Relaxed structures from a DFT study of these cases:
- I in place of one Ir atom in the top plane of the Ir(111) surface
- I in place of one Ir atom 2.2 Å below the Ir(111) surface
- I in place of one Ir atom 4.4 Å below the Ir(111) surface

They can include metastable forms, forms that only their symmetry keeps from distorting, and reference structures, such as a clean host or a free molecule. Many lattices were held, and may come from another functional. Learned potentials proposed many of the starting structures, and made any amorphous part.

A slab (1 I and 53 Ir atoms), relaxed in rev-vdW-DF2 with the first 18 atoms held:
54
Lattice="8.1915 0 0 -4.0958 7.0941 0 0 0 24.6" pbc="T T F"
Ir 1.365 0.788 5.5
Ir 4.096 0.788 5.5
Ir 6.826 0.788 5.5
Ir 0 3.153 5.5
Ir 2.731 3.153 5.5
Ir 5.461 3.153 5.5
Ir -1.365 5.518 5.5
Ir 1.365 5.518 5.5
Ir 4.096 5.518 5.5
Ir 0 0 7.73
Ir 2.731 0 7.73
Ir 5.461 0 7.73
Ir -1.365 2.365 7.73
Ir 1.365 2.365 7.73
Ir 4.096 2.365 7.73
Ir -2.73 4.729 7.73
Ir 0 4.729 7.73
Ir 2.73 4.729 7.73
Ir 0.002 1.572 9.93
Ir 2.732 1.577 9.937
Ir 5.459 1.577 9.932
Ir 1.37 3.942 9.936
Ir 4.095 3.938 9.932
Ir -2.733 6.309 9.93
Ir 0.004 6.309 9.936
Ir 2.732 6.306 9.937
Ir -1.366 3.941 9.97
Ir 1.365 0.788 12.166
Ir 4.099 0.788 12.175
Ir 6.829 0.794 12.163
Ir 0.012 3.155 12.165
Ir 2.732 3.155 12.175
Ir 5.464 3.154 12.176
Ir -1.357 5.528 12.165
Ir 1.363 5.516 12.166
Ir 4.102 5.517 12.163
Ir 0.008 0.004 14.376
Ir 2.726 0.039 14.416
Ir 5.442 0.011 14.386
Ir 1.397 2.34 14.416
Ir 4.07 2.349 14.399
Ir 6.816 2.366 14.374
Ir -0.009 4.724 14.37
Ir 2.731 4.706 14.386
Ir 5.457 4.719 14.374
Ir -0.009 1.567 16.53
Ir -1.363 3.942 16.549
Ir 1.319 3.97 16.536
Ir -2.742 6.303 16.53
Ir 0.003 6.251 16.536
Ir 5.521 1.546 16.581
Ir 4.1 4.007 16.58
Ir 2.716 6.297 16.579
I 3.661 2.113 18.386

A slab (1 I and 53 Ir atoms), relaxed in rev-vdW-DF2 with the first 18 atoms held:
54
Lattice="8.1915 0 0 -4.0958 7.0941 0 0 0 24.6" pbc="T T F"
Ir 1.365 0.788 5.5
Ir 4.096 0.788 5.5
Ir 6.826 0.788 5.5
Ir 0 3.153 5.5
Ir 2.731 3.153 5.5
Ir 5.461 3.153 5.5
Ir -1.365 5.518 5.5
Ir 1.365 5.518 5.5
Ir 4.096 5.518 5.5
Ir 0 0 7.73
Ir 2.731 0 7.73
Ir 5.461 0 7.73
Ir -1.365 2.365 7.73
Ir 1.365 2.365 7.73
Ir 4.096 2.365 7.73
Ir -2.73 4.729 7.73
Ir 0 4.729 7.73
Ir 2.73 4.729 7.73
Ir 0.001 1.578 9.933
Ir 2.731 1.579 9.936
Ir 5.461 1.578 9.933
Ir 1.369 3.941 9.933
Ir 4.093 3.941 9.933
Ir -2.736 6.311 9.934
Ir 0.006 6.311 9.934
Ir 2.731 6.306 9.936
Ir -1.365 3.941 9.97
Ir -1.365 5.54 12.142
Ir 1.362 0.79 12.172
Ir 4.099 0.79 12.172
Ir 6.826 0.792 12.162
Ir 0.004 3.158 12.176
Ir 2.731 3.154 12.171
Ir 5.457 3.157 12.176
Ir 1.36 5.515 12.174
Ir 4.102 5.515 12.174
Ir 0.013 -0.001 14.384
Ir 2.73 0.038 14.404
Ir 5.448 0 14.384
Ir 1.397 2.347 14.415
Ir 4.064 2.348 14.415
Ir -1.365 2.371 14.357
Ir -0.003 4.72 14.381
Ir 2.73 4.7 14.4
Ir 5.464 4.72 14.381
Ir -0.041 1.555 16.534
Ir 5.502 1.555 16.534
Ir -2.726 6.304 16.534
Ir -0.005 6.305 16.534
Ir -1.364 3.931 16.551
Ir 1.305 3.966 16.574
Ir 4.156 3.966 16.574
Ir 2.731 6.324 16.579
I 2.731 3.24 18.697

A slab (1 I and 53 Ir atoms), relaxed in rev-vdW-DF2 with the first 18 atoms held:
54
Lattice="8.1915 0 0 -4.0958 7.0941 0 0 0 24.6" pbc="T T F"
Ir 1.365 0.788 5.5
Ir 4.096 0.788 5.5
Ir 6.826 0.788 5.5
Ir 0 3.153 5.5
Ir 2.731 3.153 5.5
Ir 5.461 3.153 5.5
Ir -1.365 5.518 5.5
Ir 1.365 5.518 5.5
Ir 4.096 5.518 5.5
Ir 0 0 7.73
Ir 2.731 0 7.73
Ir 5.461 0 7.73
Ir -1.365 2.365 7.73
Ir 1.365 2.365 7.73
Ir 4.096 2.365 7.73
Ir -2.73 4.729 7.73
Ir 0 4.729 7.73
Ir 2.73 4.729 7.73
Ir 0.003 1.579 9.93
Ir 2.727 1.579 9.93
Ir 5.461 1.581 9.94
Ir -1.364 3.94 9.939
Ir 1.365 3.937 9.929
Ir 4.094 3.941 9.939
Ir -2.73 6.308 9.94
Ir -0.004 6.304 9.94
Ir 2.735 6.304 9.94
Ir 4.079 0.799 12.134
Ir 6.843 0.799 12.134
Ir 1.365 5.498 12.133
Ir 1.365 0.784 12.18
Ir 5.461 3.139 12.182
Ir -0.005 3.156 12.181
Ir 2.735 3.156 12.181
Ir -1.353 5.526 12.182
Ir 4.083 5.526 12.182
Ir 0.029 0.007 14.393
Ir 2.701 0.007 14.393
Ir -1.346 2.389 14.394
Ir 1.365 2.366 14.425
Ir 4.075 2.389 14.394
Ir -2.731 4.731 14.427
Ir -0.01 4.702 14.393
Ir 2.739 4.702 14.394
I 5.46 0.002 14.697
Ir -0.065 1.541 16.599
Ir 2.795 1.541 16.599
Ir -1.32 3.917 16.601
Ir 4.049 3.917 16.602
Ir 1.365 4.016 16.599
Ir -2.731 6.36 16.601
Ir 5.461 1.706 16.743
Ir -0.11 6.244 16.743
Ir 2.84 6.244 16.742

A slab (1 I and 53 Ir atoms), relaxed in rev-vdW-DF2 with the first 18 atoms held:
54
Lattice="8.1915 0 0 -4.0958 7.0941 0 0 0 24.6" pbc="T T F"
Ir 1.365 0.788 5.5
Ir 4.096 0.788 5.5
Ir 6.826 0.788 5.5
Ir 0 3.153 5.5
Ir 2.731 3.153 5.5
Ir 5.461 3.153 5.5
Ir -1.365 5.518 5.5
Ir 1.365 5.518 5.5
Ir 4.096 5.518 5.5
Ir 0 0 7.73
Ir 2.731 0 7.73
Ir 5.461 0 7.73
Ir -1.365 2.365 7.73
Ir 1.365 2.365 7.73
Ir 4.096 2.365 7.73
Ir -2.73 4.729 7.73
Ir 0 4.729 7.73
Ir 2.73 4.729 7.73
Ir -1.365 3.907 9.899
Ir -2.76 6.322 9.899
Ir 0.029 6.323 9.899
Ir 0.002 1.578 9.95
Ir 2.73 1.57 9.96
Ir 5.459 1.578 9.951
Ir 1.359 3.945 9.96
Ir 4.101 3.945 9.96
Ir 2.73 6.304 9.951
Ir 1.347 0.822 12.205
Ir 4.113 0.822 12.205
Ir 6.826 0.789 12.215
Ir 0.02 3.121 12.206
Ir 5.44 3.121 12.206
Ir 2.73 3.153 12.201
I -1.366 5.518 12.226
Ir 1.403 5.516 12.206
Ir 4.058 5.516 12.206
Ir -1.366 2.373 14.428
Ir 1.368 2.366 14.448
Ir 4.091 2.366 14.447
Ir 2.73 4.726 14.447
Ir -4.089 7.09 14.428
Ir 1.357 7.09 14.428
Ir 2.73 0.034 14.528
Ir 0.03 4.711 14.528
Ir 5.429 4.711 14.529
Ir -0.002 1.575 16.626
Ir 5.462 1.575 16.626
Ir 2.729 6.307 16.626
Ir 2.73 1.604 16.675
Ir -1.366 3.92 16.652
Ir 1.391 3.925 16.674
Ir 4.069 3.926 16.675
Ir -2.748 6.315 16.653
Ir 0.017 6.315 16.652
